Relaxed structures from a DFT study of MoBr3 adsorbed on Mo(110) precovered with 8.0 N per nm²

They can include metastable forms and reference structures, such as a clean host or a free molecule. Learned potentials proposed many of the starting structures, and made any amorphous part.

A slab (Br3Mo65N9), relaxed in rev-vdW-DF2 with the first 32 atoms held:
77
Lattice="10.9074 0 0 -3.6358 10.2836 0 0 0 25" pbc="T T F"
Mo 0 0 6
Mo 2.727 0 6
Mo 5.454 0 6
Mo 8.181 0 6
Mo -0.909 2.571 6
Mo 1.818 2.571 6
Mo 4.545 2.571 6
Mo 7.272 2.571 6
Mo -1.818 5.142 6
Mo 0.909 5.142 6
Mo 3.636 5.142 6
Mo 6.363 5.142 6
Mo -2.727 7.713 6
Mo 0 7.713 6
Mo 2.727 7.713 6
Mo 5.454 7.713 6
Mo 0.909 1.285 8.226
Mo 3.636 1.285 8.226
Mo 6.363 1.285 8.226
Mo 9.089 1.285 8.226
Mo 0 3.856 8.226
Mo 2.727 3.856 8.226
Mo 5.454 3.856 8.226
Mo 8.181 3.856 8.226
Mo -0.909 6.427 8.226
Mo 1.818 6.427 8.226
Mo 4.545 6.427 8.226
Mo 7.272 6.427 8.226
Mo -1.818 8.998 8.226
Mo 0.909 8.998 8.226
Mo 3.636 8.998 8.226
Mo 6.363 8.998 8.226
Mo 0 0.006 10.437
Mo 4.548 2.539 10.437
Mo 7.257 2.565 10.444
Mo -1.819 5.15 10.387
Mo 0.026 7.716 10.445
Mo 2.733 7.719 10.407
Mo 2.722 0 10.485
Mo 8.188 0.025 10.454
Mo 1.796 2.567 10.488
Mo 9.97 2.586 10.48
Mo 0.867 5.114 10.466
Mo 3.64 5.114 10.508
Mo 6.4 5.161 10.516
Mo -2.679 7.71 10.491
Mo 5.472 7.72 10.49
Mo 1.814 10.279 10.452
Mo 5.239 3.822 12.543
Mo 2.01 6.435 12.579
Mo 9.044 1.186 12.672
Mo 0.754 1.29 12.725
Mo 3.577 1.295 12.716
Mo 7.947 3.612 12.732
Mo -0.308 4.01 12.705
N 3.62 5.148 12.679
Mo 7.591 6.295 12.729
Mo -0.647 6.689 12.746
Mo 4.87 6.652 12.74
Mo 1.02 8.981 12.715
Mo 3.733 9.024 12.739
Mo 6.533 8.972 12.722
Mo -1.774 9.123 12.668
Mo 6.249 1.231 12.792
Mo 2.4 3.609 12.798
N -1.814 5.153 13.432
N 0.862 2.951 13.812
N 6.339 7.274 13.817
N 2.507 7.883 13.75
N 5.109 9.892 13.798
N 7.545 2.153 13.876
N 4.923 0.334 14.01
N -0.465 8.174 14.061
Br 4.006 3.138 14.909
Mo -0.194 9.846 14.93
Br -2.784 10.145 15.092
Br 0.194 9.963 17.333

A slab (Br3Mo65N9), relaxed in rev-vdW-DF2 with the first 32 atoms held:
77
Lattice="10.9074 0 0 -3.6358 10.2836 0 0 0 25" pbc="T T F"
Mo 0 0 6
Mo 2.727 0 6
Mo 5.454 0 6
Mo 8.181 0 6
Mo -0.909 2.571 6
Mo 1.818 2.571 6
Mo 4.545 2.571 6
Mo 7.272 2.571 6
Mo -1.818 5.142 6
Mo 0.909 5.142 6
Mo 3.636 5.142 6
Mo 6.363 5.142 6
Mo -2.727 7.713 6
Mo 0 7.713 6
Mo 2.727 7.713 6
Mo 5.454 7.713 6
Mo 0.909 1.285 8.226
Mo 3.636 1.285 8.226
Mo 6.363 1.285 8.226
Mo 9.089 1.285 8.226
Mo 0 3.856 8.226
Mo 2.727 3.856 8.226
Mo 5.454 3.856 8.226
Mo 8.181 3.856 8.226
Mo -0.909 6.427 8.226
Mo 1.818 6.427 8.226
Mo 4.545 6.427 8.226
Mo 7.272 6.427 8.226
Mo -1.818 8.998 8.226
Mo 0.909 8.998 8.226
Mo 3.636 8.998 8.226
Mo 6.363 8.998 8.226
Mo 5.436 0.018 10.444
Mo 8.175 0.002 10.414
Mo 7.288 2.542 10.419
Mo 0.876 5.139 10.437
Mo 9.062 5.136 10.38
Mo 2.736 7.698 10.421
Mo 5.464 7.694 10.443
Mo -0.015 7.752 10.434
Mo 2.755 0.02 10.531
Mo 1.815 2.589 10.458
Mo 4.538 2.56 10.494
Mo 9.979 2.595 10.508
Mo 3.636 5.125 10.455
Mo 6.362 5.133 10.508
Mo -2.707 7.703 10.536
Mo -3.596 10.27 10.498
Mo 9.114 1.07 12.604
Mo 5.462 3.782 12.562
Mo 1.792 6.445 12.567
Mo 3.649 8.943 12.585
N 10.861 0.036 12.664
Mo 1.029 1.684 12.683
Mo 8.06 3.56 12.742
Mo -0.239 4.199 12.695
Mo 7.427 6.191 12.735
Mo -0.823 6.785 12.716
Mo 6.19 8.645 12.688
Mo 0.995 9.011 12.727
Mo 6.338 1.166 12.785
Mo 3.645 1.333 12.775
Mo 4.516 6.316 12.819
Mo 2.694 3.988 12.869
Mo -1.909 9.258 12.888
N 9.046 5.192 13.431
N 2.652 7.732 13.709
N 7.828 1.965 13.817
N 1.075 3.299 13.761
N 4.205 4.672 13.844
N 6.055 7.077 13.806
N 5.074 0.316 14.036
N -0.485 8.228 14.006
Mo -0.035 9.825 15.012
Br 3.219 2.051 15.462
Br -2.668 9.61 15.469
Br 0.846 9.024 17.126

A slab (Br3Mo65N9), relaxed in rev-vdW-DF2 with the first 32 atoms held:
77
Lattice="10.9074 0 0 -3.6358 10.2836 0 0 0 25" pbc="T T F"
Mo 0 0 6
Mo 2.727 0 6
Mo 5.454 0 6
Mo 8.181 0 6
Mo -0.909 2.571 6
Mo 1.818 2.571 6
Mo 4.545 2.571 6
Mo 7.272 2.571 6
Mo -1.818 5.142 6
Mo 0.909 5.142 6
Mo 3.636 5.142 6
Mo 6.363 5.142 6
Mo -2.727 7.713 6
Mo 0 7.713 6
Mo 2.727 7.713 6
Mo 5.454 7.713 6
Mo 0.909 1.285 8.226
Mo 3.636 1.285 8.226
Mo 6.363 1.285 8.226
Mo 9.089 1.285 8.226
Mo 0 3.856 8.226
Mo 2.727 3.856 8.226
Mo 5.454 3.856 8.226
Mo 8.181 3.856 8.226
Mo -0.909 6.427 8.226
Mo 1.818 6.427 8.226
Mo 4.545 6.427 8.226
Mo 7.272 6.427 8.226
Mo -1.818 8.998 8.226
Mo 0.909 8.998 8.226
Mo 3.636 8.998 8.226
Mo 6.363 8.998 8.226
Mo 5.441 0.017 10.441
Mo 8.181 0.014 10.411
Mo 7.279 2.535 10.424
Mo 1.786 2.617 10.446
Mo 9.079 5.133 10.401
Mo 0.877 5.157 10.439
Mo 2.743 7.719 10.418
Mo 5.461 7.698 10.442
Mo 2.746 0.013 10.5
Mo 4.548 2.553 10.462
Mo 9.968 2.593 10.462
Mo 3.621 5.149 10.475
Mo 6.359 5.135 10.504
Mo -2.705 7.686 10.547
Mo -0.005 7.748 10.482
Mo -3.589 10.267 10.512
Mo 9.139 1.118 12.582
Mo 3.58 1.325 12.628
Mo 5.475 3.767 12.558
Mo 3.63 8.978 12.572
N 10.847 0.037 12.686
Mo 1.001 1.708 12.658
Mo 8.092 3.56 12.736
Mo -0.101 4.075 12.666
Mo 7.429 6.192 12.733
Mo 1.8 6.476 12.713
Mo 6.154 8.653 12.704
Mo 2.739 3.959 12.785
Mo 4.522 6.295 12.81
Mo -0.85 6.802 12.786
Mo 0.963 9.075 12.755
Mo 6.314 1.19 12.866
Mo -1.953 9.21 12.882
N 9.076 5.168 13.378
N 7.835 1.954 13.82
N 4.275 4.64 13.839
N 1.249 4.932 13.779
N 6.058 7.068 13.797
N 2.563 7.92 13.753
N -0.474 8.267 14.038
N 4.917 0.501 14.056
Mo -0.271 9.963 14.921
Br 2.283 2.166 15.008
Br -2.829 9.305 15.47
Br 0.501 9.781 17.23

A slab (Mo64N9), relaxed in rev-vdW-DF2 with the first 32 atoms held:
73
Lattice="10.9074 0 0 -3.6358 10.2836 0 0 0 25" pbc="T T F"
Mo 0 0 6
Mo 2.727 0 6
Mo 5.454 0 6
Mo 8.181 0 6
Mo -0.909 2.571 6
Mo 1.818 2.571 6
Mo 4.545 2.571 6
Mo 7.272 2.571 6
Mo -1.818 5.142 6
Mo 0.909 5.142 6
Mo 3.636 5.142 6
Mo 6.363 5.142 6
Mo -2.727 7.713 6
Mo 0 7.713 6
Mo 2.727 7.713 6
Mo 5.454 7.713 6
Mo 0.909 1.285 8.226
Mo 3.636 1.285 8.226
Mo 6.363 1.285 8.226
Mo 9.089 1.285 8.226
Mo 0 3.856 8.226
Mo 2.727 3.856 8.226
Mo 5.454 3.856 8.226
Mo 8.181 3.856 8.226
Mo -0.909 6.427 8.226
Mo 1.818 6.427 8.226
Mo 4.545 6.427 8.226
Mo 7.272 6.427 8.226
Mo -1.818 8.998 8.226
Mo 0.909 8.998 8.226
Mo 3.636 8.998 8.226
Mo 6.363 8.998 8.226
Mo 0.01 0.004 10.394
Mo 5.459 0.003 10.448
Mo 7.299 2.526 10.429
Mo 1.79 2.616 10.429
Mo 3.63 5.139 10.448
Mo 9.08 5.137 10.394
Mo -0.006 7.741 10.441
Mo 2.727 7.713 10.449
Mo 5.459 7.684 10.441
Mo 2.724 0.008 10.497
Mo 8.206 0.004 10.46
Mo 4.545 2.571 10.462
Mo 0.884 5.138 10.46
Mo 6.366 5.134 10.498
Mo -2.727 7.712 10.534
Mo -0.909 2.571 10.556
Mo 3.606 1.357 12.545
Mo 5.483 3.785 12.545
Mo 1.804 6.475 12.607
Mo 3.65 8.952 12.607
Mo 9.262 1 12.733
Mo 1.02 1.613 12.733
Mo 8.07 3.53 12.732
Mo -0.173 4.143 12.733
Mo 7.424 6.175 12.727
Mo -0.802 6.732 12.7
Mo 6.256 8.695 12.699
Mo -1.971 9.252 12.727
Mo 6.378 1.18 12.847
Mo 2.712 3.962 12.846
Mo 4.537 6.337 12.825
Mo 0.916 9.091 12.825
N 9.07 5.147 13.381
N -3.616 10.28 13.382
N 2.734 7.708 13.74
N 4.881 0.505 13.829
N 7.911 1.919 13.816
N 1.179 3.225 13.816
N 4.209 4.638 13.827
N 6.075 7.104 13.797
N -0.62 8.324 13.798
